Relaxed surfaces of Pt2Ge (P-62m)

Miller indices refer to the conventional cell with roughly a = 6.7 Å, c = 3.5 Å. A slab's termination, or an adsorbate's site, needn't be the most stable one. Unless it was free, the lattice is the bulk crystal's, which may come from another functional.

A (11-21) slab (15 Ge and 30 Pt atoms), relaxed in r2SCAN with the first 13 atoms held:
45
Lattice="7.6073 0 0 -1.3099 7.4937 0 0 0 25.2147" pbc="T T F"
Ge 6.297 1.459 10.775
Ge 0.353 6.455 10.775
Ge 4.156 4.946 11.997
Pt 2.485 2.957 12.156
Pt 5.457 0 12.528
Pt -0.939 5.376 12.528
Pt 0.646 0.769 12.591
Pt 5.281 2.859 12.921
Pt 1.907 5.694 12.921
Ge 3.325 0.939 13.218
Ge 0.353 3.437 13.218
Ge 5.819 6.924 14.44
Pt 4.147 4.935 14.599
Ge 0.544 0.647 7.154
Pt 5.262 6.262 7.437
Pt 2.984 1.236 7.701
Pt 0.704 3.152 7.701
Pt 3.427 4.078 7.75
Ge 5.999 3.949 7.779
Ge 2.857 6.589 7.779
Pt 5.82 1.34 8.256
Pt 0.318 5.963 8.256
Ge 2.451 2.916 9.623
Pt 0.785 0.934 9.668
Pt 5.058 3.43 10.037
Pt 2.508 5.573 10.037
Pt 5.27 6.271 10.197
Pt 3.581 0.849 10.536
Pt 0.22 3.673 10.536
Pt 7.197 1.962 14.986
Pt 2.32 2.761 14.991
Pt 0.694 7.427 14.986
Pt 4.908 0.215 15.336
Pt -0.633 4.871 15.336
Ge 4.987 2.898 15.644
Ge 1.996 5.412 15.644
Pt 5.831 6.938 17.104
Ge 1.182 1.406 17.241
Pt 3.648 1.852 17.373
Pt 1.196 3.912 17.373
Pt 3.964 4.717 17.512
Pt 6.45 2.24 17.7
Pt 1.096 6.739 17.7
Ge 6.503 4.702 17.901
Ge 3.512 7.215 17.901

A (11-21) slab (30 Ge and 60 Pt atoms), relaxed in r2SCAN with the first 32 atoms held:
90
Lattice="7.6073 0 0 2.6198 14.9874 0 0 0 26.4363" pbc="T T F"
Ge 5.466 2.548 11.997
Ge 6.776 10.042 11.997
Pt 3.795 4.537 12.156
Pt 5.105 12.031 12.156
Pt 5.457 0 12.528
Pt 0.371 2.118 12.528
Pt 6.767 7.493 12.528
Pt 1.68 9.612 12.528
Pt 1.956 6.725 12.591
Pt 3.266 14.219 12.591
Pt 3.217 1.799 12.921
Pt 6.591 4.634 12.921
Pt 4.527 9.293 12.921
Pt 7.901 12.128 12.921
Ge 1.663 4.057 13.218
Ge 4.635 6.555 13.218
Ge 2.972 11.55 13.218
Ge 5.945 14.048 13.218
Ge 7.129 0.57 14.44
Ge 8.439 8.063 14.44
Pt 5.457 2.559 14.599
Pt 6.767 10.052 14.599
Pt 2.033 0.14 14.971
Pt 3.618 4.747 15.034
Pt 8.43 5.515 14.971
Pt 3.343 7.633 14.971
Pt 4.928 12.241 15.034
Pt 9.739 13.009 14.971
Pt 0.646 2.656 15.364
Pt 6.19 7.315 15.364
Pt 1.956 10.15 15.364
Pt 7.499 14.809 15.364
Ge 3.295 14.649 7.224
Pt 6.805 1.641 7.472
Pt 8.016 9.036 7.564
Ge 8.476 11.403 7.576
Pt 3.25 12.154 7.63
Ge 7.275 4.029 7.748
Pt 5.904 11.058 7.703
Pt 2.014 1.707 7.826
Pt 4.313 6.4 7.792
Ge 5.536 8.552 7.82
Pt 3.159 9.481 7.812
Pt 5.652 13.908 7.764
Pt 4.736 3.53 7.938
Pt 2.083 4.419 7.916
Ge 4.45 0.97 7.967
Pt 8.539 13.874 8.092
Pt 6.971 6.47 8.28
Pt 1.924 7.055 8.832
Ge 4.969 12.269 9.606
Ge 3.792 4.987 9.709
Pt 3.358 14.218 9.822
Pt 7.575 11.636 9.924
Pt 6.357 1.231 10.136
Pt 3.67 2.034 10.135
Pt 6.36 4.284 10.092
Pt 5.033 9.677 10.063
Ge 1.258 1.595 10.224
Pt 7.662 8.716 10.165
Ge 2.565 9.071 10.189
Pt 1.514 4.074 10.632
Pt 2.716 11.542 10.633
Ge 7.834 6.217 10.681
Ge 8.719 13.621 10.656
Pt 6.049 14.291 10.678
Pt 4.086 7.185 10.856
Ge 3.17 2.241 15.421
Ge 4.524 9.697 15.455
Ge 6.19 4.663 15.594
Ge 7.484 12.182 15.603
Pt 7.06 0.289 17.083
Pt 8.349 7.718 17.11
Ge 3.768 13.37 17.149
Ge 2.476 5.817 17.201
Pt 2.907 3.329 17.531
Pt 5.017 5.551 17.511
Pt 3.992 10.859 17.507
Pt 5.643 2.813 17.622
Pt 7.803 4.762 17.589
Pt 9.105 12.25 17.586
Pt 6.442 13.168 17.6
Pt 6.852 10.205 17.671
Pt 2.211 0.524 17.833
Ge 4.649 0.549 17.789
Ge 5.942 7.875 17.82
Pt 3.499 8.006 17.801
Ge 0.539 2.366 17.977
Ge 1.739 9.834 17.988
Ge 5.622 11.577 19.286

A (20-21) slab (30 Ge and 60 Pt atoms), relaxed in r2SCAN with the first 28 atoms held:
90
Lattice="9.7884 0 0 -4.6201 12.6313 0 0 0 25.4851" pbc="T T F"
Ge 0.274 3.681 10.865
Ge -2.036 9.996 10.865
Pt 8.208 1.648 11.038
Pt 5.898 7.963 11.038
Pt 5.821 0.105 11.616
Pt 3.511 6.421 11.616
Pt 0.692 6.059 12.194
Pt -1.618 12.375 12.194
Ge 0.274 0.1 12.367
Ge -2.036 6.416 12.367
Pt -1.383 4.086 12.595
Pt -3.693 10.402 12.595
Ge 6.46 2.363 12.743
Pt 5.586 4.752 12.743
Ge 4.15 8.679 12.743
Pt 3.276 11.068 12.743
Pt 3.862 2.425 12.89
Pt 1.552 8.74 12.89
Ge 2.858 4.626 13.118
Ge 0.548 10.941 13.118
Pt 1.004 2.593 13.291
Pt -1.306 8.909 13.291
Pt 8.405 1.05 13.869
Pt 6.095 7.366 13.869
Pt 5.586 0.689 14.447
Pt 3.276 7.005 14.447
Ge 2.858 1.045 14.62
Ge 0.548 7.361 14.62
Pt 2.706 10.306 7.744
Ge 2.432 4.299 7.914
Pt 5.475 11.016 7.871
Ge 0.731 0.82 8.005
Ge 0.187 10.714 8.022
Pt 8.05 0.361 8.123
Pt 2.934 1.934 8.119
Pt 4.886 4.191 8.073
Pt 6.018 6.648 8.12
Ge -1.327 6.87 8.129
Ge 4.595 8.658 8.056
Ge 6.738 2.496 8.162
Pt 0.71 8.311 8.156
Pt -0.653 2.85 8.686
Pt 3.236 6.555 8.693
Pt -2.647 9.077 8.667
Pt 5.275 0.497 8.753
Pt -1.861 11.729 8.932
Pt 0.616 5.428 9.052
Ge 2.389 11.539 9.847
Pt 7.742 5.072 9.864
Ge 5.312 5.526 10.202
Pt 3.432 9.11 10.29
Pt 5.708 2.996 10.432
Ge 1.508 7.528 10.354
Pt 4.74 11.568 10.369
Pt 1.215 1.324 10.486
Ge 3.733 1.367 10.469
Pt 2.75 3.767 10.586
Pt -1.057 7.691 10.589
Pt 0.514 10.032 10.624
Pt 1.285 4.967 14.871
Pt -1.437 5.826 14.866
Pt -3.73 12.084 14.898
Ge -0.64 3.299 15.014
Pt -0.989 11.29 14.978
Pt 6.607 3.295 15.069
Ge -2.877 9.578 15.107
Pt 1.831 10.519 15.114
Ge 5.305 5.492 15.232
Pt 4.419 9.515 15.187
Pt 3.726 3.598 15.611
Ge 3.636 12.032 15.66
Pt -0.775 8.703 16.445
Pt 1.482 2.105 16.466
Pt 6.241 7.716 16.724
Pt 4.092 0.992 16.797
Pt 8.494 1.711 16.833
Pt 1.274 6.906 16.989
Pt 3.93 6.049 17.196
Ge 6.103 2.313 17.345
Pt -0.418 4.347 17.269
Ge 2.065 4.441 17.334
Pt 6.479 4.866 17.349
Ge -1.43 6.561 17.447
Pt -2.764 10.631 17.383
Pt 1.865 12.395 17.36
Ge 3.879 8.451 17.457
Ge -0.311 11.158 17.466
Ge 0.618 0.115 17.573
Pt 1.637 9.49 17.553
Pt 4.157 10.886 17.781

A (21-31) slab (18 Ge and 36 Pt atoms), relaxed in r2SCAN with the first 22 atoms held:
54
Lattice="7.6073 0 0 0.3526 9.782 0 0 0 25.32" pbc="T T F"
Pt 0.646 2.418 10.723
Ge 0.353 5.159 10.664
Pt 5.457 1.659 10.853
Ge 5.819 8.841 10.976
Ge 3.325 2.74 11.288
Pt 0.723 9.389 11.382
Pt 4.147 6.954 11.627
Pt 3.217 0.014 11.684
Pt 6.943 7.051 12.392
Ge 2.015 7.685 12.535
Pt 2.308 4.944 12.595
Pt 7.12 4.184 12.725
Ge 7.129 1.584 12.847
Ge 4.988 5.266 13.159
Pt 2.033 2.133 13.254
Pt 5.81 9.48 13.499
Pt 4.88 2.54 13.555
Pt 0.998 9.577 14.264
Ge 3.325 0.429 14.407
Pt 3.971 7.47 14.467
Pt 1.175 6.71 14.597
Ge 1.184 4.11 14.719
Ge 2.109 3.437 7.301
Pt 2.128 5.869 7.414
Ge 0.345 7.531 7.641
Pt 4.496 4.032 7.783
Pt 0.643 1.675 7.978
Ge 5.856 2.081 8.382
Pt 7.295 4.224 8.457
Ge 4.185 6.235 8.815
Pt 6.87 9.449 8.764
Pt 3.333 1.686 8.903
Pt 4.207 8.653 9.025
Ge 1.973 9.673 9.267
Pt 6.514 6.752 9.446
Pt 2.46 4.398 9.753
Pt 1.843 7.214 9.812
Pt 5.178 4.498 10.622
Ge 6.613 7.76 14.997
Pt 3.61 4.461 15.085
Pt 7.192 2.309 15.177
Pt 6.407 5.242 15.309
Pt 5.224 0.803 16.571
Pt 2.925 9.616 16.576
Ge 2.88 7.123 16.793
Ge 0.103 0.609 16.965
Pt 1.669 2.509 17.021
Pt 1.333 5.163 17.023
Pt 5.32 7.933 17.001
Ge 4.082 2.851 17.07
Pt 0.548 7.972 17.16
Pt 6.516 3.439 17.464
Pt 4.358 5.281 17.521
Ge 6.722 5.946 17.871

A (10-11) slab (12 Ge and 24 Pt atoms), relaxed in r2SCAN with the first 14 atoms held:
36
Lattice="6.7249 0 0 3.3624 6.8239 0 0 0 25.9913" pbc="T T F"
Pt 5.774 0.448 11.003
Ge 3.362 0.197 11.157
Pt 4.181 2.78 11.663
Ge 6.725 2.78 11.663
Ge 3.362 5.364 12.169
Pt 5.774 5.112 12.322
Pt 1.272 0.9 12.811
Pt 1.901 3.707 13.18
Pt 7.997 6.514 13.55
Pt 5.774 2.302 14.038
Ge 3.362 2.05 14.192
Pt 4.181 4.633 14.698
Ge 6.725 4.633 14.698
Ge 6.725 0.393 15.204
Pt 5.156 6.568 7.492
Pt 7.811 2.469 7.657
Ge 6.692 4.76 7.778
Pt 9.103 5.07 7.977
Ge 3.394 2.891 8.305
Ge 6.506 0.571 8.573
Pt 4.047 0.485 8.689
Pt 5.597 3.088 9.205
Pt 4.293 5.417 9.912
Pt 1.988 1.919 10.189
Pt 7.667 4.697 10.318
Pt 2.48 0.152 15.409
Pt 7.895 2.752 15.832
Pt 8.729 5.472 16.231
Pt 4.761 1.402 16.731
Pt 5.527 4.064 17.033
Pt 4.241 6.617 17.694
Ge 6.708 6.55 17.935
Ge 3.364 4.334 18.045
Ge 6.718 2.11 18.139
Pt 2.487 2.074 18.153
Pt 7.716 4.434 18.575
